Relaxed surfaces of TaNbC2 (P63/mmc)

Miller indices refer to the conventional cell with roughly a = 3.1 Å, c = 10.5 Å. A slab's termination, or an adsorbate's site, needn't be the most stable one. Unless it was free, the lattice is the bulk crystal's, which may come from another functional.

A (10-10) slab (16 C, 8 Nb and 8 Ta atoms), relaxed in r2SCAN:
32
Lattice="3.1295 0 0 0 10.5198 0 0 0 26.6445" pbc="T T F"
Nb 1.565 2.63 7.716
C 0 1.228 8.337
C 0 4.032 8.337
Ta 1.565 0.077 9.358
Ta 1.565 5.183 9.358
C 0 6.51 10.121
C 0 9.27 10.121
Nb 0 2.63 10.19
Nb 1.565 7.89 10.979
C 1.565 1.242 11.058
C 1.565 4.018 11.058
Ta 0 5.299 12.001
Ta 0 10.481 12.001
Nb 1.565 2.63 12.897
C 1.565 6.535 12.859
C 1.565 9.245 12.859
Nb 0 7.89 13.748
C 0 1.275 13.786
C 0 3.985 13.786
Ta 1.565 0.039 14.643
Ta 1.565 5.221 14.643
C 0 6.502 15.587
C 0 9.278 15.587
Nb 0 2.63 15.665
C 1.565 1.25 16.523
C 1.565 4.01 16.523
Nb 1.565 7.89 16.454
Ta 0 5.337 17.286
Ta 0 10.443 17.286
C 1.565 6.488 18.307
C 1.565 9.292 18.307
Nb 0 7.89 18.929

A (20-21) slab (32 C, 16 Nb and 16 Ta atoms), relaxed in r2SCAN with the first 28 atoms held:
64
Lattice="3.1295 0 0 1.5648 21.2135 0 0 0 27.4932" pbc="T T F"
C 1.565 13.823 11.482
Nb 1.565 1.8 11.755
Ta 3.13 9.741 11.867
Nb 1.565 17.682 11.979
C 1.565 5.659 12.252
C 3.13 0.326 12.476
Ta 3.13 14.958 12.539
C 1.565 8.376 12.602
C 3.13 3.044 12.826
Nb 1.565 12.234 13.099
Ta 3.13 20.175 13.211
Nb 3.13 6.902 13.323
C 1.565 16.092 13.596
C 3.13 10.76 13.82
Ta 1.565 4.178 13.883
C 1.565 18.809 13.946
C 3.13 13.477 14.17
Nb 3.13 1.454 14.443
Ta 1.565 9.395 14.555
Nb 3.13 17.335 14.667
C 3.13 5.312 14.94
Ta 1.565 14.612 15.227
C 3.13 21.194 15.164
C 3.13 8.03 15.29
C 1.565 2.697 15.514
Nb 3.13 11.888 15.787
Ta 1.565 19.828 15.899
Nb 1.565 6.556 16.011
C 3.13 3.545 7.728
Nb 1.565 12.903 7.975
C 3.13 11.425 8.404
Ta 1.565 4.662 8.567
C 3.13 14.215 8.773
Nb 3.13 2.13 9.187
Ta 1.565 10.142 9.265
C 3.13 5.971 9.532
C 1.565 0.599 9.698
C 3.13 8.734 9.866
Ta 1.565 15.223 9.942
C 1.565 3.374 10.179
Nb 3.13 12.579 10.421
Nb 1.565 7.241 10.555
Ta 1.565 20.6 10.605
C 3.13 16.428 10.891
C 1.565 11.094 11.098
Ta 3.13 4.545 11.234
C 3.13 19.17 11.253
C 3.13 15.734 16.318
C 1.565 10.403 16.519
Ta 3.13 3.888 16.562
C 3.13 18.483 16.675
C 1.565 13.144 16.881
Nb 1.565 0.99 17.027
Ta 3.13 8.99 17.134
Nb 1.565 17.002 17.356
C 1.565 4.94 17.663
Ta 3.13 14.349 17.843
C 1.565 20.956 17.88
C 1.565 7.731 18.023
Nb 3.13 6.265 18.461
Ta 3.13 19.467 18.481
C 1.565 15.368 19.011
C 1.565 18.184 19.351
Nb 3.13 16.707 19.788

A (10-11) slab (16 C, 8 Nb and 8 Ta atoms), relaxed in r2SCAN with the first 15 atoms held:
32
Lattice="3.1295 0 0 1.5648 10.8634 0 0 0 26.3688" pbc="T T F"
C 3.13 5.412 11.045
Ta 1.565 9.511 11.168
C 1.565 2.746 11.291
C 3.13 8.065 11.729
Nb 1.565 6.513 12.262
Ta 3.13 3.741 12.48
Nb 1.565 0.969 12.699
C 1.565 10.281 13.232
C 1.565 4.736 13.67
Ta 3.13 8.835 13.793
C 3.13 2.07 13.916
C 1.565 7.389 14.353
Nb 3.13 5.837 14.886
Ta 1.565 3.065 15.105
Nb 3.13 0.293 15.324
Nb 1.565 2.213 7.696
C 3.13 0.703 7.944
C 3.13 3.446 8.637
Ta 3.13 10.191 8.656
C 1.565 8.638 9.066
Nb 3.13 7.29 9.756
Ta 1.565 4.359 9.858
Nb 3.13 1.643 10.085
C 1.565 0.08 10.57
C 3.13 9.585 15.861
C 3.13 4.082 16.272
Ta 1.565 8.09 16.328
C 1.565 1.432 16.559
C 3.13 6.775 17.078
Nb 1.565 5.184 17.403
Ta 3.13 2.587 17.705
C 1.565 3.598 18.674

A (10-12) slab (20 C, 10 Nb and 10 Ta atoms), relaxed in r2SCAN:
40
Lattice="3.1295 0 0 0 11.8342 0 0 0 27.2975" pbc="T T F"
C 0 2.44 7.613
C 1.565 10.843 8.53
Nb 0 0.646 8.554
Ta 1.565 3.285 8.714
Ta 0 9.401 8.945
C 1.565 7.736 9.01
Nb 0 6.292 9.358
C 1.565 1.493 9.881
C 0 4.166 10.133
Nb 1.565 11.272 10.889
C 0 9.645 10.996
Ta 0 2.268 11.233
Ta 1.565 8.112 11.295
C 0 6.583 11.46
Nb 1.565 4.929 11.613
C 0 0.253 12.274
C 1.565 2.912 12.63
Nb 0 10.031 13.236
C 1.565 8.406 13.437
Ta 1.565 0.952 13.649
Ta 0 6.869 13.649
C 1.565 5.332 13.861
Nb 0 3.706 14.061
C 1.565 10.826 14.667
C 0 1.65 15.023
Nb 1.565 8.808 15.685
C 0 7.154 15.838
Ta 1.565 5.626 16.003
Ta 0 11.47 16.064
C 0 4.092 16.301
Nb 1.565 2.465 16.408
C 0 9.571 17.164
C 1.565 0.41 17.417
Nb 0 7.445 17.939
C 1.565 6.001 18.287
Ta 0 4.337 18.352
Ta 1.565 10.453 18.583
Nb 0 1.257 18.744
C 1.565 2.894 18.768
C 0 11.297 19.685
